Relaxed structures from a DFT study of F on O's site in amorphous In-Ga oxide (In:Ga = 1:1)

They can include metastable forms and reference structures, such as a clean host or a free molecule. Learned potentials proposed many of the starting structures, and made any amorphous part.

A periodic cell (FGa36In36O107, charge +1), relaxed in r2SCAN:
180
Lattice="13.2056 0 0 0 13.2056 0 0 0 13.2056" pbc="T T T"
O 12.193 3.339 0.011
Ga 1.842 6.43 0.139
In 10.475 4.626 0.491
In 0.985 3.269 0.628
O 6.38 8.425 0.559
Ga 12.549 8.779 0.604
O 7.094 3.26 0.74
O 4.367 3.278 0.855
Ga 5.823 4.546 0.851
O 9.098 6.377 0.87
O 2.975 7.562 1.039
In 6.586 12.771 1.037
O 9.646 2.585 1.118
Ga 2.452 9.324 1.057
O 1.545 5.138 1.427
O 11.844 11.085 1.422
O 1.714 11.895 1.446
O 4.565 0.126 1.551
In 11.324 1.501 1.647
Ga 7.508 9.462 1.637
O 0.698 9.409 1.693
O 2.133 1.852 1.844
O 9.323 9.214 1.804
O 7.783 11.277 1.775
Ga 3.974 1.861 2.012
O 5.446 5.856 2.047
Ga 9.993 7.484 2.071
In 4.899 7.928 2.061
O 11.767 8.011 2.087
O 3.817 9.897 2.136
O 12.9 2.722 2.445
In 9.819 11.23 2.36
Ga 0.205 11.518 2.441
In 8.096 2.529 2.526
O 10.751 5.197 2.467
O 10.146 0.103 2.681
In 3.634 11.845 2.69
O 7.007 0.808 2.799
O 12.894 0.069 2.964
O 6.532 8.92 3.097
Ga 0.893 1.457 3.154
O 7.165 4.251 3.326
In 2.3 5.842 3.329
Ga 12.967 8.661 3.412
In 12.074 4.241 3.719
O 3.842 7.246 3.737
O 4.473 1.871 3.811
Ga 5.624 5.227 3.806
O 9.304 7.194 3.762
O 3.854 4.529 3.948
In 8.959 5.151 3.902
O 0.877 7.335 3.896
O 9.586 3.1 3.987
O 0.204 10.481 4.014
O 2.247 12.314 4.186
Ga 5.888 0.721 4.253
O 4.997 12.281 4.433
In 11.227 0.009 4.467
O 10.377 11.145 4.512
O 0.816 4.7 4.566
Ga 7.083 8.36 4.72
O 1.63 1.799 4.779
O 6.507 6.596 4.792
O 11.757 8.697 4.917
O 11.985 2.477 5.051
Ga 3.994 3.194 5.237
O 11.488 5.705 5.194
Ga 10.177 7.739 5.319
O 7.563 11.738 5.271
Ga 2.69 0.424 5.442
O 8.635 8.952 5.518
Ga 1.558 11.021 5.456
Ga 10.18 2.477 5.593
In 3.972 8.055 5.585
O 9.673 0.704 5.729
O 5.672 3.929 5.737
In 0.176 6.528 5.702
O 5.752 9.277 5.74
Ga 11.992 10.483 5.653
Ga 5.805 11.13 5.673
O 12.521 12.386 5.796
O 6.761 1.286 5.854
O 8.825 5.329 5.937
Ga 9.08 10.688 5.88
O 2.846 9.783 5.952
In 0.639 3.212 6.072
O 3.818 1.547 6.331
Ga 8.077 0.053 6.358
O 2.26 6.88 6.365
O 2.89 3.882 6.742
In 6.903 5.72 6.679
O 0.342 10.31 6.747
O 2.126 12.444 6.777
Ga 6.446 2.816 7.003
O 4.829 6.588 7.029
In 10.593 5.184 7.102
O 10.421 7.35 7.071
O 10.658 10.363 7.077
O 10.16 3.091 7.278
Ga 3.241 5.646 7.365
O 5.451 11.693 7.413
O 12.927 4.702 7.518
O 0.01 7.65 7.493
O 8.581 11.784 7.521
O 0.442 1.836 7.584
In 1.704 8.914 7.615
In 13.122 13.052 7.658
Ga 3.372 2.304 8.039
O 7.275 4.148 8.022
F 8.022 1.175 8.096
O 7.364 7.244 8.058
In 3.534 11.998 8.294
O 11.078 0.009 8.408
O 5.183 2.649 8.352
In 11.438 8.611 8.384
O 3.543 8.749 8.612
Ga 10.251 11.581 8.589
In 5.474 7.959 8.689
In 9.986 1.76 8.869
In 6.971 11.325 8.93
O 2.541 5.747 9.047
O 10.028 5.689 9.023
In 0.474 6.175 8.986
O 3.556 0.693 9.181
In 13.137 3.178 9.169
Ga 8.757 7.047 9.211
O 0.949 12.385 9.337
O 2.198 2.895 9.362
O 9.669 8.576 9.547
O 11.55 10.538 9.623
O 1.146 9.524 9.681
O 6.367 9.556 9.751
In 5.76 1.494 9.944
O 11.086 3.304 9.865
O 5.33 6.268 9.886
O 12.386 7.458 9.92
In 6.544 4.634 9.984
Ga 0.089 10.954 10.129
O 3.819 11.169 10.146
O 8.919 11.475 10.067
O 6.314 12.764 10.233
In 1.797 0.993 10.476
O 13.043 1.54 10.482
Ga 2.442 4.434 10.544
O 0.532 4.727 10.495
O 7.214 2.808 10.609
Ga 10.1 4.856 10.629
In 2.999 9.32 10.614
O 8.197 5.972 10.74
O 9.692 1.081 10.889
O 4.358 4.013 10.938
In 9.864 9.739 11.24
Ga 4.537 6.355 11.54
Ga 8.938 12.71 11.495
O 4.489 8.241 11.589
In 4.554 12.478 11.582
In 11.467 2.123 11.68
Ga 12.116 7.195 11.652
O 4.941 1.318 11.88
O 2.772 5.889 11.865
In 6.148 9.541 11.874
O 9.625 3.7 11.985
O 11.004 5.825 11.953
O 8.152 8.896 12.026
O 13.189 11.389 11.989
O 2.547 13.053 12.029
O 2.139 2.884 12.103
Ga 3.985 2.812 12.288
In 8.144 2.357 12.41
O 11.428 8.821 12.368
O 10.039 11.514 12.444
O 5.983 5.678 12.56
In 7.762 6.924 12.618
O 2.426 10.069 12.575
O 7.867 0.317 12.77
Ga 1.64 11.723 12.814
O 0.309 7.365 12.889
O 5.688 11.329 12.857
Ga 11.719 11.965 12.971
O 11.863 0.555 13.108

A periodic cell (FGa36In36O107, charge +1), relaxed in HSE06:
180
Lattice="13.2056 0 0 0 13.2056 0 0 0 13.2056" pbc="T T T"
O 12.207 3.349 0.011
Ga 1.87 6.424 0.145
In 10.492 4.631 0.492
In 0.99 3.289 0.637
O 6.382 8.451 0.56
Ga 12.568 8.722 0.596
O 7.121 3.318 0.738
O 4.399 3.259 0.85
Ga 5.814 4.566 0.851
O 9.132 6.403 0.857
O 3 7.591 0.99
Ga 2.452 9.341 1.041
In 6.587 12.787 1.008
O 9.641 2.587 1.128
O 1.576 5.146 1.445
O 11.83 11.11 1.441
O 1.706 11.88 1.443
O 4.573 0.124 1.567
In 11.308 1.502 1.649
Ga 7.491 9.487 1.65
O 0.696 9.387 1.676
O 9.303 9.238 1.833
O 7.779 11.299 1.763
O 2.135 1.87 1.854
Ga 3.977 1.86 2.014
O 5.432 5.861 2.061
Ga 9.979 7.515 2.077
In 4.889 7.933 2.059
O 11.758 8.011 2.083
O 3.823 9.915 2.108
O 12.887 2.707 2.436
In 9.812 11.243 2.377
Ga 0.2 11.513 2.443
In 8.087 2.567 2.528
O 10.754 5.146 2.474
O 10.167 0.1 2.691
In 3.643 11.844 2.692
O 7.003 0.845 2.766
O 12.907 0.058 2.981
Ga 0.885 1.458 3.147
O 6.528 8.904 3.092
O 7.193 4.294 3.329
In 2.295 5.836 3.365
Ga 12.96 8.65 3.415
In 12.085 4.223 3.722
O 3.791 7.291 3.719
O 4.49 1.893 3.804
Ga 5.642 5.232 3.812
O 9.334 7.179 3.771
In 8.995 5.145 3.932
O 0.826 7.291 3.904
O 9.553 3.092 4.015
O 3.869 4.559 3.988
O 0.218 10.463 4.004
Ga 5.899 0.732 4.234
O 2.277 12.285 4.201
O 5.032 12.281 4.399
In 11.237 -0.001 4.468
O 10.371 11.148 4.513
O 0.819 4.667 4.571
Ga 7.055 8.365 4.728
O 1.598 1.775 4.783
O 6.472 6.61 4.82
O 11.733 8.714 4.902
O 11.981 2.459 5.038
Ga 4.014 3.194 5.247
O 11.501 5.635 5.222
Ga 10.157 7.777 5.328
O 7.579 11.738 5.268
Ga 2.659 0.415 5.451
O 8.616 8.958 5.513
Ga 1.565 10.994 5.456
Ga 10.188 2.462 5.594
In 3.961 8.036 5.586
Ga 5.821 11.138 5.647
O 9.691 0.692 5.727
O 5.692 3.916 5.742
In 0.17 6.489 5.719
O 5.725 9.29 5.711
Ga 11.989 10.477 5.659
O 6.773 1.28 5.844
O 12.511 12.372 5.8
Ga 9.082 10.691 5.88
O 8.802 5.348 5.954
O 2.829 9.744 5.969
In 0.62 3.193 6.076
O 3.798 1.537 6.315
O 2.258 6.838 6.342
Ga 8.089 0.055 6.351
In 6.889 5.729 6.7
O 0.34 10.295 6.733
O 2.918 3.868 6.755
O 2.129 12.419 6.78
Ga 6.452 2.807 7.01
O 4.82 6.6 7.043
In 10.564 5.185 7.106
O 10.448 7.345 7.057
O 10.647 10.353 7.076
O 10.166 3.091 7.274
Ga 3.243 5.636 7.363
O 5.472 11.681 7.388
O 12.956 4.691 7.525
O 0.026 7.639 7.491
O 8.574 11.781 7.52
O 0.41 1.833 7.589
In 1.693 8.918 7.627
In 13.101 13.052 7.647
Ga 3.377 2.294 8.037
O 7.221 4.163 8.047
F 8.063 1.194 8.079
O 7.347 7.243 8.089
O 5.196 2.566 8.338
In 3.588 12.021 8.251
In 11.435 8.586 8.394
O 11.07 13.2 8.402
O 3.517 8.712 8.631
Ga 10.241 11.57 8.587
In 5.457 7.961 8.713
In 10.028 1.757 8.862
In 6.974 11.334 8.926
O 2.551 5.732 9.044
O 9.986 5.67 9.024
In 0.5 6.163 8.974
O 3.505 0.68 9.152
In 13.164 3.185 9.182
Ga 8.733 7.038 9.248
O 0.868 12.395 9.337
O 2.203 2.882 9.367
O 9.682 8.547 9.567
O 11.531 10.516 9.618
O 1.134 9.537 9.683
O 6.346 9.58 9.745
O 11.107 3.302 9.861
O 5.331 6.282 9.916
O 12.398 7.428 9.904
In 5.779 1.532 9.985
In 6.541 4.655 10.017
Ga 0.061 10.951 10.134
O 3.781 11.187 10.101
O 8.912 11.485 10.068
O 6.252 12.78 10.166
In 1.777 0.947 10.428
O 13.061 1.569 10.505
Ga 2.462 4.424 10.55
O 0.554 4.734 10.486
Ga 10.129 4.84 10.626
In 2.989 9.351 10.601
O 7.212 2.84 10.656
O 8.184 5.979 10.772
O 9.724 1.087 10.875
O 4.376 3.972 10.918
In 9.868 9.73 11.242
In 4.537 12.476 11.534
Ga 8.976 12.725 11.491
Ga 4.54 6.415 11.56
Ga 12.129 7.179 11.635
O 4.49 8.289 11.573
In 11.483 2.131 11.687
O 4.917 1.301 11.875
O 11.018 5.814 11.946
O 2.804 5.881 11.874
In 6.159 9.558 11.87
O 9.656 3.692 11.99
O 8.149 8.895 12.01
O 13.179 11.407 11.991
O 2.534 13.048 12
O 2.147 2.933 12.131
Ga 3.981 2.807 12.288
In 8.164 2.378 12.436
O 11.45 8.804 12.357
O 10.055 11.508 12.42
O 5.971 5.723 12.583
In 7.767 6.939 12.638
O 2.412 10.083 12.559
O 7.87 0.334 12.739
O 5.698 11.361 12.808
Ga 1.632 11.733 12.81
O 0.316 7.323 12.884
Ga 11.718 11.966 12.988
O 11.825 0.559 13.114

A periodic cell (FGa36In36O107, charge -1), relaxed in r2SCAN:
180
Lattice="13.2056 0 0 0 13.2056 0 0 0 13.2056" pbc="T T T"
Ga 1.869 6.395 0.131
In 10.536 4.628 0.492
In 0.992 3.278 0.578
O 6.399 8.457 0.597
Ga 12.578 8.635 0.582
O 4.416 3.244 0.822
O 7.169 3.286 0.793
Ga 5.856 4.53 0.907
O 9.126 6.425 0.881
O 3.001 7.55 1.002
Ga 2.43 9.298 1.045
In 6.539 12.788 0.984
O 9.704 2.546 1.127
O 1.587 5.128 1.42
O 4.5 0.139 1.513
O 11.771 11.262 1.545
O 1.635 11.9 1.464
In 11.347 1.429 1.726
O 0.669 9.344 1.659
Ga 7.51 9.513 1.694
O 7.772 11.331 1.78
O 2.067 1.931 1.893
O 9.321 9.294 1.92
Ga 3.904 1.873 2.007
O 5.501 5.817 2.138
Ga 9.955 7.555 2.091
In 4.908 7.89 2.083
O 11.754 7.966 2.085
O 3.785 9.877 2.124
O 12.839 2.87 2.32
O 10.682 5.103 2.496
Ga 0.127 11.738 2.53
In 8.192 2.441 2.582
In 9.772 11.369 2.553
In 3.561 11.84 2.632
O 6.978 0.779 2.737
O 10.082 0.25 2.919
O 12.863 0.263 2.996
O 6.525 8.912 3.129
Ga 0.769 1.72 3.275
In 2.277 5.804 3.348
O 7.178 4.141 3.364
Ga 12.966 8.713 3.382
O 3.819 7.221 3.736
O 4.458 1.801 3.787
In 11.954 4.162 3.82
O 9.313 7.158 3.778
O 3.815 4.451 3.911
Ga 5.63 5.09 3.899
In 8.935 5.125 3.869
O 0.893 7.394 3.882
O 0.167 10.553 3.991
Ga 5.829 0.588 4.171
O 9.592 3.033 4.156
O 2.201 12.333 4.172
O 4.959 12.118 4.3
O 0.776 4.726 4.566
O 10.287 11.144 4.604
Ga 7.07 8.307 4.741
In 11.111 0.617 4.762
O 1.819 1.94 4.755
O 6.587 6.517 4.789
O 12.339 2.367 4.87
O 11.756 8.754 4.894
Ga 3.961 3.11 5.22
O 11.467 5.763 5.189
O 7.522 11.528 5.203
Ga 10.249 7.704 5.3
Ga 2.675 0.435 5.417
Ga 1.521 11.041 5.42
In 3.887 8.032 5.583
O 8.626 8.831 5.569
Ga 11.905 10.622 5.592
Ga 5.746 11.037 5.607
O 5.605 3.954 5.708
In 0.183 6.553 5.662
O 5.694 9.183 5.74
O 6.494 0.916 5.849
O 12.364 12.518 5.764
O 9.412 0.862 5.927
O 2.762 9.767 5.94
Ga 9.042 10.573 5.91
Ga 8.921 2.821 5.952
O 8.813 5.047 5.958
In 0.725 3.234 6.108
O 3.812 1.496 6.348
O 2.253 6.8 6.328
Ga 7.935 13.092 6.256
In 6.915 5.779 6.723
O 0.267 10.443 6.728
O 2.908 3.851 6.75
O 2.097 12.451 6.754
Ga 6.648 2.878 6.92
O 4.822 6.614 7.03
In 10.663 5.126 7.119
O 10.423 7.287 7.06
O 10.645 10.318 7.111
O 10.309 3.041 7.201
Ga 3.27 5.606 7.332
O 5.413 11.562 7.369
O 12.955 4.731 7.509
O 0.029 7.7 7.454
O 8.525 11.707 7.487
O 0.406 1.836 7.597
In 1.63 9.039 7.646
In 13.121 13.027 7.625
O 7.367 7.362 8.039
Ga 3.497 2.262 8.064
O 7.107 4.364 8.17
In 3.549 12.01 8.247
O 5.332 2.513 8.256
F 7.982 1.053 8.437
In 11.409 8.592 8.359
O 11.09 13.162 8.421
O 3.476 8.761 8.619
Ga 10.225 11.557 8.578
In 5.435 7.998 8.66
In 10.015 1.731 8.789
In 0.55 6.195 8.932
In 6.959 11.281 8.902
O 9.939 5.638 9.004
O 2.603 5.748 9.027
O 3.548 0.659 9.176
In 13.147 3.184 9.177
Ga 8.705 7.022 9.234
O 2.26 2.895 9.333
O 0.907 12.39 9.341
O 9.677 8.522 9.573
O 1.094 9.552 9.712
O 11.517 10.513 9.652
O 11.09 3.3 9.848
O 6.313 9.559 9.781
In 6.05 1.475 9.864
O 12.393 7.416 9.857
O 5.34 6.428 9.997
O 8.908 11.459 10.045
In 6.448 4.697 10.109
O 3.761 11.191 10.118
Ga 0.035 10.989 10.159
O 6.287 12.696 10.203
In 1.814 0.996 10.442
O 0.583 4.75 10.45
O 13.076 1.571 10.517
Ga 2.493 4.434 10.517
Ga 10.076 4.826 10.617
In 2.968 9.359 10.627
O 7.265 2.899 10.694
O 8.171 6.006 10.789
O 9.73 1.078 10.868
O 4.412 4.032 10.894
In 9.885 9.735 11.231
In 4.532 12.53 11.503
Ga 8.968 12.715 11.459
Ga 4.534 6.487 11.63
Ga 12.114 7.162 11.587
In 11.462 2.131 11.68
O 4.432 8.352 11.713
O 5.018 1.335 11.77
O 2.799 5.899 11.847
O 10.95 5.854 11.922
In 6.15 9.584 11.905
O 9.658 3.696 12.01
O 8.157 8.944 12.05
O 13.148 11.429 12.015
O 2.53 13.07 12.038
O 2.212 2.913 12.072
Ga 4.063 2.807 12.234
O 11.466 8.794 12.347
O 10.052 11.514 12.409
In 8.184 2.358 12.466
O 5.96 5.719 12.629
In 7.771 6.962 12.647
O 2.352 10.083 12.581
O 7.869 0.306 12.73
O 0.309 7.268 12.841
O 5.626 11.371 12.836
Ga 1.604 11.751 12.832
Ga 11.689 11.98 13.028
O 11.839 0.58 13.13
O 12.261 3.47 13.057

A periodic cell (FGa36In36O107, charge -1), relaxed in HSE06:
180
Lattice="13.2056 0 0 0 13.2056 0 0 0 13.2056" pbc="T T T"
Ga 1.88 6.405 0.147
In 10.537 4.635 0.498
In 1.006 3.32 0.588
O 6.4 8.492 0.596
Ga 12.577 8.615 0.587
O 4.48 3.223 0.804
O 7.217 3.376 0.781
Ga 5.86 4.567 0.913
O 9.168 6.453 0.862
In 6.553 12.788 0.933
O 3.021 7.58 0.964
Ga 2.424 9.313 1.024
O 9.69 2.511 1.141
O 1.605 5.151 1.45
O 4.517 0.122 1.499
O 1.629 11.895 1.456
O 11.757 11.258 1.55
O 0.666 9.331 1.658
Ga 7.499 9.54 1.703
In 11.346 1.434 1.751
O 2.112 1.932 1.837
O 7.786 11.353 1.76
O 9.303 9.309 1.947
Ga 3.949 1.864 1.975
Ga 9.939 7.579 2.104
In 4.898 7.901 2.082
O 11.741 7.969 2.087
O 3.789 9.891 2.084
O 5.465 5.83 2.153
O 12.873 2.834 2.352
O 10.662 5.003 2.515
Ga 0.12 11.714 2.523
In 8.155 2.488 2.573
In 9.773 11.367 2.584
In 3.567 11.834 2.611
O 6.963 0.813 2.658
O 10.136 0.224 2.956
O 12.895 0.246 2.981
O 6.531 8.895 3.121
Ga 0.85 1.655 3.184
O 7.176 4.195 3.348
In 2.281 5.801 3.399
Ga 12.956 8.694 3.393
O 3.778 7.263 3.72
O 4.458 1.796 3.761
In 12.008 4.176 3.814
O 9.345 7.114 3.778
O 3.819 4.457 3.944
Ga 5.63 5.103 3.915
In 8.953 5.089 3.928
O 0.85 7.352 3.885
O 0.168 10.538 3.988
Ga 5.828 0.566 4.1
O 9.476 2.986 4.204
O 5.002 12.076 4.218
O 2.238 12.302 4.175
O 0.779 4.701 4.581
O 10.275 11.082 4.612
Ga 7.056 8.299 4.74
In 11.116 0.661 4.786
O 1.735 1.879 4.75
O 6.539 6.53 4.82
O 11.75 8.74 4.898
O 12.223 2.439 4.953
Ga 4.003 3.1 5.231
O 11.477 5.75 5.203
O 7.554 11.428 5.157
Ga 10.272 7.643 5.311
Ga 2.647 0.424 5.421
Ga 1.526 11.018 5.412
Ga 5.76 11.015 5.546
In 3.871 8.004 5.592
O 8.622 8.757 5.588
Ga 11.896 10.611 5.588
O 5.613 3.961 5.716
In 0.189 6.532 5.686
O 5.664 9.175 5.7
O 6.521 0.823 5.753
O 12.335 12.518 5.753
Ga 9.054 10.493 5.922
O 9.417 0.813 5.953
Ga 8.869 2.72 5.999
O 8.807 5.152 5.995
O 2.72 9.714 5.952
In 0.688 3.201 6.102
O 2.274 6.693 6.247
Ga 7.946 13.01 6.151
O 3.8 1.486 6.315
O 0.253 10.462 6.721
O 2.11 12.418 6.746
O 2.928 3.813 6.768
In 6.925 5.839 6.753
Ga 6.66 2.952 6.978
In 10.64 5.102 7.132
O 4.809 6.639 7.059
O 10.489 7.266 7.078
O 10.643 10.295 7.125
O 10.251 3.036 7.234
Ga 3.279 5.578 7.327
O 5.442 11.531 7.31
O 12.955 4.716 7.519
O 0.085 7.699 7.46
O 8.512 11.681 7.461
O 0.404 1.823 7.611
In 13.098 13.018 7.599
In 1.609 9.098 7.686
Ga 3.499 2.269 8.053
O 7.357 7.392 8.09
O 5.343 2.445 8.248
O 6.998 4.434 8.21
In 3.634 12.032 8.186
In 11.413 8.573 8.379
O 11.083 13.15 8.413
F 8.034 1.088 8.576
O 3.445 8.752 8.638
Ga 10.211 11.552 8.566
In 5.411 8.008 8.691
In 10.059 1.726 8.819
In 0.568 6.185 8.92
In 6.966 11.292 8.879
O 9.89 5.606 9.019
O 2.603 5.732 9.013
O 3.467 0.647 9.094
In 13.194 3.187 9.194
Ga 8.688 7.015 9.283
O 0.808 12.402 9.335
O 2.278 2.89 9.363
O 9.698 8.493 9.603
O 1.075 9.58 9.73
O 11.489 10.503 9.659
O 6.279 9.602 9.771
In 6.128 1.514 9.879
O 11.137 3.297 9.858
O 12.415 7.402 9.851
O 5.337 6.472 10.04
O 8.897 11.486 10.036
O 3.694 11.23 10.069
O 6.18 12.716 10.078
In 6.438 4.746 10.17
Ga 13.199 10.996 10.175
In 1.79 0.926 10.36
O 0.592 4.766 10.444
Ga 2.499 4.443 10.54
O 13.113 1.609 10.56
Ga 10.143 4.805 10.618
In 2.959 9.401 10.621
O 7.26 2.953 10.756
O 8.146 6.037 10.833
O 9.798 1.086 10.888
O 4.426 4.065 10.902
In 9.887 9.734 11.233
In 4.514 12.548 11.441
Ga 9.015 12.736 11.449
Ga 12.131 7.163 11.581
O 4.984 1.345 11.709
In 11.501 2.141 11.709
Ga 4.521 6.547 11.66
O 4.427 8.411 11.704
O 2.797 5.939 11.849
O 10.988 5.839 11.92
In 6.155 9.604 11.893
O 9.699 3.691 12.018
O 8.151 8.961 12.037
O 13.137 11.457 12.021
O 2.517 13.083 12.001
O 2.232 3.023 12.113
Ga 4.069 2.825 12.217
O 11.479 8.79 12.342
O 10.067 11.516 12.387
In 8.214 2.383 12.492
O 2.331 10.106 12.568
O 7.85 0.33 12.658
O 5.945 5.782 12.662
In 7.772 6.993 12.671
O 5.641 11.413 12.763
Ga 1.6 11.776 12.822
O 0.306 7.253 12.857
Ga 11.685 11.988 13.045
O 12.266 3.469 13.109
O 11.821 0.585 13.161
